Relaxed structures from a DFT study of Se on N's site at the inversion domain boundary of the type IDB* on (10-10) in GaN (P63mc)

They can include metastable forms and reference structures, such as a clean host or a free molecule. Learned potentials proposed many of the starting structures, and made any amorphous part.

A guest at one site (Ga144N143Se, charge +1), relaxed in r2SCAN:
288
Lattice="9.551 0 0 0 10.3685 0 0 0 33.1744" pbc="T T T"
N 3.217 3.194 0.789
N 9.517 3.194 0.789
Ga 0 5.159 0.846
Ga 3.183 5.159 0.846
N 3.207 8.376 0.846
N 9.527 8.376 0.846
Ga 3.217 10.309 0.831
Ga 9.517 10.309 0.831
N 6.367 3.188 0.862
Ga 6.367 5.139 0.858
N 6.367 8.373 0.863
Ga 6.367 10.329 0.853
Ga 1.591 2.43 1.431
N 1.591 0.537 1.741
N 1.591 5.862 1.741
Ga 1.591 7.813 1.736
N 4.776 0.602 1.789
N 7.958 0.602 1.789
Ga 4.776 2.551 1.775
Ga 7.957 2.551 1.775
N 4.772 5.77 1.791
N 7.962 5.77 1.791
Ga 4.782 7.726 1.778
Ga 7.952 7.726 1.778
Se 1.591 3.232 3.614
N 4.812 3.2 3.631
N 7.922 3.2 3.631
Ga 4.775 5.164 3.638
Ga 7.959 5.164 3.638
Ga 1.591 5.567 3.631
N 1.591 8.388 3.628
N 4.796 8.378 3.617
N 7.938 8.378 3.617
Ga 4.803 10.312 3.618
Ga 7.93 10.312 3.618
Ga 1.591 10.358 3.631
N 3.217 0.536 4.583
N 9.517 0.536 4.583
N 6.367 0.607 4.564
Ga 6.367 2.557 4.563
N 6.367 5.782 4.56
N 3.221 5.868 4.58
N 9.513 5.868 4.58
Ga 6.367 7.728 4.557
Ga 3.218 7.815 4.574
Ga 9.515 7.815 4.574
Ga 3.451 2.429 4.727
Ga 9.283 2.429 4.727
N 6.367 3.205 6.408
Ga 3.191 5.166 6.416
Ga 6.367 5.154 6.417
Ga 9.542 5.166 6.416
N 3.186 8.389 6.423
N 6.367 8.39 6.392
N 9.548 8.389 6.423
Ga 6.367 10.335 6.423
N 3.221 3.211 6.459
N 9.513 3.211 6.459
Ga 3.189 10.315 6.462
Ga 9.545 10.315 6.462
N 1.591 0.604 7.297
N 4.782 0.602 7.31
N 7.952 0.602 7.31
Ga 1.591 2.58 7.308
N 1.591 5.764 7.289
N 4.78 5.779 7.298
N 7.954 5.779 7.298
Ga 1.591 7.746 7.3
Ga 4.785 7.756 7.303
Ga 7.949 7.756 7.303
Ga 4.806 2.587 7.364
Ga 7.928 2.588 7.364
N 1.591 2.641 9.242
N 1.591 7.815 9.233
N 4.777 7.821 9.238
N 7.957 7.821 9.238
Ga 4.778 0.647 9.27
Ga 7.956 0.647 9.27
Ga 1.591 0.661 9.259
N 4.784 2.63 9.279
N 7.95 2.63 9.279
Ga 1.591 5.834 9.252
Ga 4.777 5.841 9.256
Ga 7.957 5.841 9.256
N 0.003 0.021 10.131
N 3.18 0.021 10.131
N 6.367 0.018 10.143
Ga 0.002 3.266 10.139
Ga 3.181 3.266 10.139
N 3.184 5.208 10.128
N 6.367 5.21 10.135
N 9.55 5.208 10.128
Ga 0.001 8.445 10.125
Ga 3.182 8.445 10.125
Ga 6.367 8.444 10.133
Ga 6.367 3.269 10.164
Ga 0.001 0.674 11.983
Ga 3.182 0.674 11.983
Ga 6.367 0.674 11.99
N 0.001 2.624 11.971
N 3.182 2.624 11.971
N 6.367 2.623 11.987
Ga 0 5.86 11.979
Ga 3.183 5.86 11.979
Ga 6.367 5.861 11.984
N 0 7.809 11.961
N 3.183 7.809 11.961
N 6.367 7.808 11.968
N 1.591 0.03 12.881
N 4.773 0.03 12.883
N 7.961 0.03 12.883
Ga 1.591 3.262 12.892
Ga 4.772 3.262 12.896
Ga 7.962 3.262 12.896
N 1.591 5.215 12.879
N 4.774 5.215 12.88
N 7.96 5.215 12.88
Ga 1.591 8.445 12.885
Ga 4.774 8.445 12.886
Ga 7.96 8.445 12.886
Ga 1.591 0.671 14.725
Ga 4.774 0.671 14.727
Ga 7.96 0.671 14.727
N 1.592 2.623 14.721
N 4.774 2.622 14.724
N 7.96 2.622 14.724
Ga 1.591 5.856 14.723
Ga 4.775 5.856 14.725
Ga 7.96 5.856 14.725
N 1.592 7.807 14.716
N 4.775 7.807 14.717
N 7.959 7.807 14.717
N 0 0.03 15.633
N 3.183 0.03 15.633
N 6.367 0.03 15.632
Ga 0.001 3.263 15.641
Ga 3.182 3.263 15.641
Ga 6.367 3.263 15.639
N 0 5.215 15.632
N 3.183 5.215 15.632
N 6.367 5.215 15.631
Ga 0 8.447 15.637
Ga 3.183 8.447 15.637
Ga 6.367 8.447 15.636
Ga 0 0.671 17.473
Ga 3.183 0.671 17.473
Ga 6.367 0.671 17.472
N 0 2.623 17.471
N 3.183 2.623 17.471
N 6.367 2.623 17.47
Ga 0 5.856 17.472
Ga 3.183 5.856 17.472
Ga 6.367 5.856 17.471
N 0 7.808 17.469
N 3.183 7.808 17.469
N 6.367 7.808 17.468
N 1.592 0.032 18.384
N 4.775 0.032 18.384
N 7.959 0.032 18.384
Ga 1.592 3.265 18.386
Ga 4.775 3.265 18.385
Ga 7.959 3.265 18.385
N 1.592 5.216 18.383
N 4.775 5.216 18.383
N 7.959 5.216 18.383
Ga 1.592 8.449 18.384
Ga 4.775 8.449 18.384
Ga 7.959 8.449 18.384
Ga 1.592 0.672 20.222
Ga 4.775 0.672 20.222
Ga 7.959 0.672 20.222
N 1.592 2.625 20.22
N 4.775 2.625 20.22
N 7.959 2.625 20.22
Ga 1.592 5.856 20.221
Ga 4.775 5.856 20.221
Ga 7.959 5.856 20.221
N 1.592 7.809 20.22
N 4.775 7.809 20.22
N 7.959 7.809 20.22
N 0 0.035 21.135
N 3.183 0.035 21.135
N 6.367 0.035 21.135
Ga 0 3.271 21.125
Ga 3.183 3.271 21.125
Ga 6.367 3.271 21.125
N 0 5.219 21.134
N 3.183 5.219 21.134
N 6.367 5.219 21.134
Ga 0 8.455 21.126
Ga 3.183 8.455 21.126
Ga 6.367 8.455 21.126
Ga 0 0.676 22.977
Ga 3.183 0.676 22.977
Ga 6.367 0.676 22.977
N 0 2.619 22.965
N 3.183 2.619 22.965
N 6.367 2.619 22.965
Ga 0 5.861 22.976
Ga 3.183 5.861 22.976
Ga 6.367 5.861 22.976
N 0 7.804 22.967
N 3.183 7.804 22.967
N 6.367 7.804 22.967
Ga 1.592 3.252 23.844
Ga 4.775 3.252 23.842
Ga 7.96 3.252 23.842
Ga 1.592 8.435 23.847
Ga 4.775 8.435 23.846
Ga 7.959 8.435 23.846
N 1.592 0.047 23.858
N 4.775 0.047 23.857
N 7.959 0.047 23.857
N 1.592 5.232 23.858
N 4.775 5.233 23.856
N 7.959 5.233 23.856
N 1.592 3.187 25.793
N 4.774 3.186 25.789
N 7.961 3.186 25.789
Ga 1.592 5.167 25.797
Ga 4.775 5.167 25.795
Ga 7.959 5.167 25.795
N 1.592 8.37 25.796
N 4.774 8.37 25.795
N 7.96 8.37 25.795
Ga 1.592 10.351 25.797
Ga 4.774 10.35 25.795
Ga 7.96 10.35 25.795
N 0 0.613 26.687
N 3.183 0.613 26.687
N 6.367 0.613 26.683
Ga -0.001 2.556 26.66
Ga 3.184 2.556 26.66
Ga 6.367 2.556 26.652
N -0.001 5.797 26.687
N 3.184 5.797 26.687
N 6.367 5.798 26.683
Ga 0 7.741 26.667
Ga 3.183 7.741 26.667
Ga 6.367 7.741 26.663
N 3.185 3.195 28.513
N 6.367 3.197 28.499
N 9.549 3.195 28.513
Ga 3.184 5.144 28.518
Ga 6.367 5.145 28.513
Ga 9.55 5.144 28.518
N 0 8.379 28.521
N 3.183 8.379 28.521
N 6.367 8.379 28.517
Ga -0.001 10.327 28.517
Ga 3.184 10.327 28.517
Ga 6.367 10.326 28.512
N 1.592 0.602 29.435
N 4.778 0.603 29.432
N 7.956 0.603 29.432
Ga 1.591 2.555 29.409
Ga 4.784 2.556 29.404
Ga 7.95 2.556 29.404
N 1.592 5.788 29.436
N 4.777 5.789 29.435
N 7.957 5.789 29.435
Ga 1.592 7.741 29.425
Ga 4.777 7.741 29.422
Ga 7.957 7.741 29.422
N 4.797 3.199 31.245
N 7.936 3.199 31.245
N 1.591 3.191 31.26
Ga 1.591 5.146 31.262
Ga 4.781 5.15 31.262
Ga 7.953 5.15 31.262
N 1.591 8.377 31.278
N 4.779 8.376 31.272
N 7.955 8.376 31.272
Ga 1.591 10.328 31.263
Ga 4.782 10.326 31.258
Ga 7.952 10.326 31.258
Ga 3.214 2.555 32.117
Ga 9.52 2.555 32.116
N 3.189 0.603 32.184
N 6.367 0.599 32.197
N 9.545 0.603 32.184
Ga 6.367 2.553 32.182
N 3.185 5.783 32.189
N 6.367 5.784 32.203
N 9.549 5.783 32.189
Ga 3.188 7.733 32.174
Ga 6.367 7.737 32.188
Ga 9.546 7.733 32.174

A guest at one site (Ga144N143Se, charge +1), relaxed in r2SCAN:
288
Lattice="9.551 0 0 0 10.3685 0 0 0 33.1744" pbc="T T T"
Ga 3.452 10.204 0.693
Ga 9.283 10.204 0.693
N 3.222 3.266 0.843
N 9.514 3.266 0.843
Ga 3.219 5.217 0.844
Ga 9.516 5.217 0.844
N 3.218 8.308 0.843
N 9.518 8.308 0.843
N 6.368 3.181 0.862
Ga 6.368 5.131 0.86
N 6.368 8.376 0.861
Ga 6.368 10.329 0.856
Se 1.592 0.63 1.813
N 4.814 0.599 1.794
N 7.922 0.6 1.794
Ga 4.776 2.563 1.787
Ga 7.959 2.563 1.787
Ga 1.592 2.965 1.794
N 1.592 5.787 1.797
N 4.796 5.777 1.807
N 7.939 5.777 1.807
Ga 4.804 7.71 1.808
Ga 7.932 7.71 1.808
Ga 1.592 7.757 1.795
N 4.772 3.173 3.633
N 7.963 3.173 3.633
Ga 4.782 5.13 3.648
Ga 7.953 5.13 3.648
N 4.777 8.373 3.634
N 7.959 8.373 3.634
N 1.592 3.264 3.684
Ga 1.592 5.216 3.69
N 1.592 8.31 3.683
Ga 4.777 10.324 3.652
Ga 7.958 10.324 3.652
Ga 1.592 10.204 4
N 3.218 0.597 4.639
N 6.368 0.59 4.563
N 9.517 0.597 4.639
Ga 6.368 2.538 4.56
Ga 0 2.557 4.572
Ga 3.184 2.557 4.572
N 3.208 5.777 4.579
N 6.368 5.775 4.562
N 9.528 5.777 4.579
Ga 3.217 7.708 4.586
Ga 6.368 7.727 4.563
Ga 9.518 7.708 4.586
N 3.186 3.196 6.406
N 6.368 3.197 6.391
N 9.549 3.196 6.406
Ga 3.189 5.139 6.436
Ga 6.368 5.142 6.421
Ga 9.547 5.139 6.436
N 3.189 8.385 6.409
N 6.368 8.381 6.394
N 9.546 8.385 6.409
Ga 6.368 10.326 6.426
Ga 3.214 10.328 6.496
Ga 9.521 10.328 6.496
N 1.592 0.586 7.314
N 4.799 0.594 7.327
N 7.936 0.594 7.327
Ga 1.592 2.571 7.303
Ga 4.782 2.574 7.304
Ga 7.953 2.574 7.304
N 1.592 5.774 7.295
N 4.78 5.772 7.301
N 7.955 5.772 7.301
Ga 4.783 7.75 7.302
Ga 7.953 7.75 7.302
Ga 1.592 7.753 7.298
N 1.592 2.645 9.238
N 4.777 2.648 9.24
N 7.958 2.648 9.24
N 1.592 7.828 9.233
N 4.778 7.826 9.236
N 7.957 7.826 9.236
Ga 1.592 0.667 9.27
Ga 4.784 0.669 9.275
Ga 7.951 0.669 9.275
Ga 1.592 5.847 9.253
Ga 4.777 5.845 9.256
Ga 7.958 5.845 9.256
N 3.186 0.031 10.134
N 6.368 0.029 10.148
N 9.549 0.031 10.134
Ga 0 3.274 10.125
Ga 3.184 3.274 10.125
Ga 6.368 3.275 10.129
N 0.001 5.217 10.128
N 3.183 5.217 10.128
N 6.368 5.217 10.133
Ga -0.001 8.455 10.122
Ga 3.185 8.455 10.122
Ga 6.368 8.455 10.127
Ga 0 0.683 11.981
Ga 3.184 0.683 11.981
Ga 6.368 0.683 11.989
N 0 2.632 11.962
N 3.184 2.632 11.962
N 6.368 2.632 11.965
Ga 0 5.868 11.976
Ga 3.184 5.868 11.976
Ga 6.368 5.868 11.979
N 0 7.816 11.959
N 3.184 7.816 11.959
N 6.368 7.815 11.963
N 1.592 0.037 12.879
N 4.774 0.037 12.883
N 7.961 0.037 12.883
Ga 1.592 3.269 12.882
Ga 4.775 3.269 12.883
Ga 7.96 3.269 12.883
N 1.592 5.222 12.876
N 4.775 5.222 12.878
N 7.96 5.222 12.878
Ga 1.592 8.453 12.88
Ga 4.775 8.453 12.882
Ga 7.96 8.453 12.882
Ga 1.592 0.677 14.721
Ga 4.775 0.677 14.723
Ga 7.96 0.677 14.723
N 1.592 2.629 14.714
N 4.775 2.629 14.715
N 7.96 2.629 14.715
Ga 1.592 5.861 14.719
Ga 4.775 5.861 14.72
Ga 7.96 5.861 14.72
N 1.592 7.813 14.713
N 4.775 7.813 14.714
N 7.96 7.813 14.714
N 0.001 0.036 15.63
N 3.183 0.036 15.63
N 6.367 0.036 15.63
Ga 0 3.268 15.632
Ga 3.184 3.268 15.632
Ga 6.368 3.268 15.632
N 0.001 5.22 15.629
N 3.183 5.22 15.629
N 6.367 5.22 15.628
Ga 0 8.452 15.631
Ga 3.184 8.452 15.631
Ga 6.368 8.452 15.631
Ga 0 0.675 17.467
Ga 3.184 0.675 17.467
Ga 6.367 0.675 17.467
N 0 2.628 17.466
N 3.184 2.628 17.466
N 6.368 2.628 17.466
Ga 0 5.86 17.467
Ga 3.184 5.86 17.467
Ga 6.367 5.86 17.467
N 0 7.812 17.465
N 3.184 7.812 17.465
N 6.368 7.812 17.465
N 1.592 0.035 18.379
N 4.776 0.036 18.38
N 7.959 0.036 18.38
Ga 1.592 3.268 18.379
Ga 4.776 3.268 18.379
Ga 7.959 3.268 18.379
N 1.592 5.22 18.38
N 4.776 5.22 18.38
N 7.959 5.22 18.38
Ga 1.592 8.452 18.378
Ga 4.776 8.452 18.378
Ga 7.959 8.452 18.378
Ga 1.592 0.675 20.215
Ga 4.776 0.674 20.215
Ga 7.959 0.674 20.215
N 1.592 2.628 20.216
N 4.776 2.628 20.217
N 7.959 2.628 20.217
Ga 1.592 5.859 20.216
Ga 4.776 5.859 20.216
Ga 7.959 5.859 20.216
N 1.592 7.812 20.215
N 4.776 7.812 20.216
N 7.959 7.812 20.216
N 0.001 0.037 21.129
N 3.183 0.037 21.129
N 6.368 0.037 21.13
Ga 0 3.273 21.121
Ga 3.184 3.273 21.121
Ga 6.368 3.273 21.121
N 0 5.221 21.131
N 3.184 5.221 21.131
N 6.368 5.221 21.132
Ga 0 8.457 21.119
Ga 3.184 8.457 21.119
Ga 6.368 8.457 21.12
Ga 0.001 0.677 22.968
Ga 3.183 0.677 22.968
Ga 6.368 0.677 22.969
N 0.001 2.621 22.964
N 3.183 2.621 22.964
N 6.368 2.621 22.965
Ga 0.001 5.861 22.972
Ga 3.183 5.861 22.972
Ga 6.368 5.861 22.972
N 0.001 7.804 22.962
N 3.183 7.804 22.962
N 6.368 7.804 22.962
N 4.774 0.047 23.848
N 7.961 0.047 23.848
Ga 1.592 3.253 23.842
Ga 4.775 3.253 23.841
Ga 7.96 3.253 23.841
Ga 1.592 8.436 23.839
Ga 4.775 8.436 23.837
Ga 7.96 8.436 23.837
N 1.592 0.047 23.851
N 1.592 5.233 23.856
N 4.775 5.233 23.854
N 7.96 5.233 23.854
N 1.592 3.188 25.794
N 4.774 3.188 25.792
N 7.961 3.188 25.792
Ga 1.592 5.168 25.794
Ga 4.774 5.168 25.792
Ga 7.961 5.168 25.792
N 1.592 8.371 25.791
N 4.774 8.372 25.789
N 7.961 8.372 25.789
Ga 1.592 10.352 25.786
Ga 4.772 10.353 25.782
Ga 7.963 10.353 25.782
N 0.002 0.614 26.678
N 3.182 0.614 26.678
N 6.368 0.616 26.661
Ga 0.001 2.558 26.662
Ga 3.183 2.558 26.662
Ga 6.368 2.559 26.656
N 0 5.797 26.687
N 3.184 5.797 26.687
N 6.368 5.797 26.681
Ga 0 7.74 26.659
Ga 3.184 7.74 26.659
Ga 6.368 7.739 26.652
N 0.002 3.193 28.52
N 3.182 3.193 28.52
N 6.368 3.196 28.512
Ga 0 5.142 28.516
Ga 3.184 5.142 28.516
Ga 6.368 5.143 28.509
N 0 8.376 28.517
N 3.184 8.376 28.517
N 6.368 8.377 28.508
Ga 0.003 10.325 28.504
Ga 3.182 10.325 28.504
Ga 6.368 10.324 28.478
N 1.592 0.599 29.431
N 4.785 0.605 29.398
N 7.95 0.605 29.398
Ga 1.592 2.552 29.425
Ga 4.778 2.559 29.416
Ga 7.957 2.559 29.416
N 1.592 5.783 29.438
N 4.778 5.783 29.434
N 7.957 5.783 29.434
Ga 1.592 7.737 29.418
Ga 4.78 7.734 29.413
Ga 7.956 7.734 29.413
Ga 4.806 10.326 31.203
Ga 7.93 10.326 31.203
N 1.592 3.177 31.283
N 4.781 3.187 31.27
N 7.955 3.187 31.27
Ga 1.592 5.131 31.262
Ga 4.785 5.138 31.26
Ga 7.95 5.138 31.26
N 1.592 8.376 31.273
N 4.783 8.375 31.264
N 7.952 8.375 31.264
Ga 1.592 10.324 31.255
N 3.221 0.599 32.135
N 9.514 0.599 32.135
Ga 3.189 7.713 32.15
Ga 9.547 7.713 32.15
N 6.368 0.592 32.187
Ga 3.192 2.564 32.189
Ga 6.368 2.55 32.187
Ga 9.543 2.564 32.189
N 3.187 5.779 32.173
N 6.368 5.779 32.203
N 9.549 5.779 32.173
Ga 6.368 7.731 32.187

A guest at one site (Ga144N143Se, charge +1), relaxed in r2SCAN:
288
Lattice="9.551 0 0 0 10.3685 0 0 0 33.1744" pbc="T T T"
Se 0 3.226 0.856
N 3.221 3.194 0.873
N 6.329 3.194 0.873
Ga 3.184 5.158 0.879
Ga 6.367 5.158 0.879
Ga 0 5.561 0.873
N 0 8.382 0.871
N 3.204 8.372 0.86
N 6.347 8.372 0.86
Ga 3.212 10.305 0.858
Ga 6.339 10.305 0.858
Ga 0 10.352 0.871
N 1.625 0.534 1.824
N 7.925 0.534 1.824
N 4.775 0.602 1.806
Ga 4.775 2.555 1.812
N 4.775 5.776 1.805
N 1.629 5.861 1.824
N 7.921 5.861 1.824
Ga 4.775 7.725 1.806
Ga 1.627 7.811 1.823
Ga 7.924 7.811 1.823
Ga 1.86 2.429 1.974
Ga 7.691 2.43 1.974
N 4.775 8.375 3.639
N 1.629 3.194 3.706
N 4.775 3.188 3.656
N 7.921 3.194 3.706
Ga 4.775 5.147 3.656
Ga 1.6 5.16 3.654
Ga 7.95 5.16 3.654
N 1.594 8.376 3.668
N 7.956 8.376 3.668
Ga 1.597 10.31 3.694
Ga 4.775 10.328 3.656
Ga 7.954 10.31 3.694
N 0 0.603 4.568
N 3.191 0.602 4.578
N 6.36 0.602 4.578
Ga 0 2.548 4.58
Ga 3.213 2.55 4.633
Ga 6.337 2.55 4.633
N 0 5.772 4.558
N 3.188 5.783 4.571
N 6.363 5.783 4.571
Ga 0 7.723 4.573
Ga 3.193 7.73 4.576
Ga 6.358 7.73 4.576
N 0 3.203 6.405
N 3.193 3.211 6.44
N 6.358 3.211 6.44
Ga 0 5.147 6.424
Ga 3.186 5.155 6.432
Ga 6.365 5.155 6.432
N 0 8.388 6.399
N 3.186 8.388 6.403
N 6.365 8.388 6.404
Ga 0 10.332 6.433
Ga 3.188 10.33 6.438
Ga 6.363 10.33 6.438
N 1.592 0.595 7.298
N 4.775 0.596 7.308
N 7.959 0.595 7.298
Ga 1.589 2.576 7.309
Ga 4.775 2.578 7.336
Ga 7.962 2.576 7.309
N 1.589 5.78 7.292
N 4.775 5.784 7.299
N 7.961 5.78 7.292
Ga 1.591 7.76 7.297
Ga 4.775 7.761 7.304
Ga 7.959 7.76 7.297
N 1.591 2.639 9.241
N 7.96 2.639 9.241
Ga 1.591 5.844 9.248
Ga 7.96 5.844 9.248
N 1.592 7.825 9.232
N 4.775 7.826 9.238
N 7.959 7.825 9.232
Ga 1.591 0.658 9.254
Ga 4.775 0.654 9.263
Ga 7.959 0.658 9.254
N 4.775 2.634 9.26
Ga 4.775 5.845 9.253
N 0 0.026 10.127
N 3.181 0.025 10.131
N 6.37 0.025 10.131
Ga 0 3.269 10.126
Ga 3.18 3.269 10.13
Ga 6.37 3.269 10.13
N 0 5.212 10.125
N 3.182 5.212 10.126
N 6.369 5.212 10.126
Ga 0 8.452 10.12
Ga 3.182 8.451 10.122
Ga 6.369 8.451 10.122
Ga 0 0.679 11.974
Ga 3.182 0.679 11.976
Ga 6.368 0.679 11.976
N 0 2.628 11.962
N 3.182 2.628 11.965
N 6.369 2.628 11.965
Ga 0 5.864 11.972
Ga 3.183 5.863 11.973
Ga 6.368 5.863 11.973
N 0 7.812 11.957
N 3.183 7.812 11.959
N 6.368 7.812 11.959
N 1.591 0.034 12.876
N 4.775 0.034 12.875
N 7.96 0.034 12.876
Ga 1.591 3.265 12.881
Ga 4.775 3.265 12.88
Ga 7.96 3.265 12.881
N 1.591 5.218 12.874
N 4.775 5.218 12.873
N 7.96 5.218 12.874
Ga 1.591 8.449 12.878
Ga 4.775 8.449 12.877
Ga 7.96 8.449 12.878
Ga 1.591 0.674 14.716
Ga 4.775 0.674 14.716
Ga 7.959 0.674 14.716
N 1.591 2.626 14.713
N 4.775 2.626 14.712
N 7.959 2.626 14.713
Ga 1.591 5.859 14.715
Ga 4.775 5.859 14.714
Ga 7.959 5.859 14.715
N 1.591 7.81 14.711
N 4.775 7.81 14.711
N 7.959 7.81 14.711
N 0 0.033 15.627
N 3.183 0.034 15.626
N 6.367 0.034 15.626
Ga 0 3.266 15.629
Ga 3.183 3.266 15.628
Ga 6.367 3.266 15.628
N 0 5.218 15.625
N 3.183 5.218 15.625
N 6.367 5.218 15.625
Ga 0 8.45 15.628
Ga 3.183 8.45 15.627
Ga 6.367 8.45 15.627
Ga 0 0.674 17.463
Ga 3.183 0.674 17.463
Ga 6.367 0.674 17.463
N 0 2.626 17.462
N 3.183 2.626 17.462
N 6.367 2.626 17.462
Ga 0 5.859 17.462
Ga 3.183 5.858 17.462
Ga 6.367 5.858 17.462
N 0 7.81 17.462
N 3.183 7.811 17.462
N 6.367 7.811 17.462
N 1.592 0.035 18.377
N 4.775 0.035 18.377
N 7.959 0.035 18.377
Ga 1.591 3.267 18.374
Ga 4.775 3.267 18.374
Ga 7.959 3.267 18.374
N 1.592 5.219 18.376
N 4.775 5.219 18.376
N 7.959 5.219 18.376
Ga 1.592 8.451 18.375
Ga 4.775 8.451 18.375
Ga 7.959 8.451 18.375
Ga 1.591 0.674 20.212
Ga 4.775 0.674 20.212
Ga 7.959 0.674 20.212
N 1.591 2.627 20.212
N 4.775 2.627 20.212
N 7.96 2.627 20.212
Ga 1.591 5.859 20.211
Ga 4.775 5.859 20.211
Ga 7.959 5.859 20.211
N 1.591 7.812 20.213
N 4.775 7.812 20.213
N 7.959 7.812 20.213
N 0 0.037 21.13
N 3.183 0.037 21.128
N 6.367 0.037 21.128
Ga 0 3.273 21.115
Ga 3.183 3.273 21.113
Ga 6.368 3.273 21.113
N 0 5.222 21.129
N 3.183 5.222 21.127
N 6.368 5.222 21.127
Ga 0 8.457 21.117
Ga 3.183 8.457 21.116
Ga 6.368 8.457 21.116
Ga 0 0.678 22.969
Ga 3.183 0.678 22.967
Ga 6.368 0.678 22.967
N 0 2.621 22.959
N 3.182 2.621 22.955
N 6.369 2.621 22.955
Ga 0 5.863 22.968
Ga 3.183 5.864 22.966
Ga 6.368 5.864 22.966
N 0 7.806 22.961
N 3.182 7.806 22.96
N 6.368 7.806 22.96
N 4.775 0.049 23.85
Ga 1.592 3.255 23.832
Ga 4.775 3.257 23.823
Ga 7.959 3.255 23.832
N 4.775 5.237 23.847
Ga 1.591 8.437 23.838
Ga 4.775 8.436 23.834
Ga 7.959 8.437 23.838
N 1.592 0.049 23.854
N 7.959 0.049 23.854
N 1.592 5.235 23.852
N 7.959 5.235 23.852
N 1.593 3.185 25.783
N 4.775 3.186 25.769
N 7.957 3.185 25.783
Ga 1.593 5.167 25.789
Ga 4.775 5.167 25.783
Ga 7.958 5.167 25.789
N 1.592 8.369 25.791
N 4.775 8.369 25.786
N 7.959 8.369 25.791
Ga 1.592 10.349 25.79
Ga 4.775 10.348 25.785
Ga 7.959 10.349 25.79
Ga 0 2.553 26.643
Ga 3.192 2.554 26.638
Ga 6.359 2.554 26.638
N 0 0.61 26.683
N 3.186 0.61 26.681
N 6.365 0.61 26.681
N 0 5.795 26.683
N 3.186 5.796 26.682
N 6.365 5.796 26.682
Ga 0 7.739 26.66
Ga 3.185 7.739 26.657
Ga 6.365 7.739 26.657
N 0 3.189 28.502
N 3.206 3.196 28.487
N 6.345 3.196 28.487
Ga 0 5.141 28.511
Ga 3.19 5.145 28.511
Ga 6.361 5.145 28.511
N 0 8.374 28.52
N 3.188 8.373 28.515
N 6.363 8.373 28.515
Ga 0 10.322 28.512
Ga 3.19 10.32 28.507
Ga 6.361 10.32 28.507
N 1.597 0.601 29.427
N 4.775 0.597 29.44
N 7.954 0.601 29.427
Ga 1.623 2.554 29.357
Ga 4.775 2.551 29.422
Ga 7.928 2.554 29.357
N 1.594 5.78 29.432
N 4.775 5.782 29.446
N 7.957 5.78 29.432
Ga 1.596 7.732 29.414
Ga 4.775 7.736 29.429
Ga 7.954 7.732 29.414
N 1.625 3.19 31.205
N 7.925 3.19 31.205
Ga 1.625 10.305 31.248
Ga 7.926 10.305 31.248
N 4.775 3.184 31.278
Ga 4.775 5.135 31.276
Ga 1.592 5.154 31.264
Ga 7.959 5.154 31.264
N 1.616 8.372 31.264
N 4.775 8.369 31.28
N 7.935 8.372 31.264
Ga 4.775 10.324 31.27
Ga 0 2.427 31.846
N 0 0.534 32.158
N 3.184 0.598 32.206
N 6.366 0.598 32.206
Ga 3.185 2.548 32.192
Ga 6.366 2.548 32.192
N 3.18 5.766 32.209
N 6.371 5.767 32.209
N 0 5.858 32.158
Ga 3.19 7.723 32.196
Ga 6.36 7.723 32.196
Ga 0 7.809 32.154
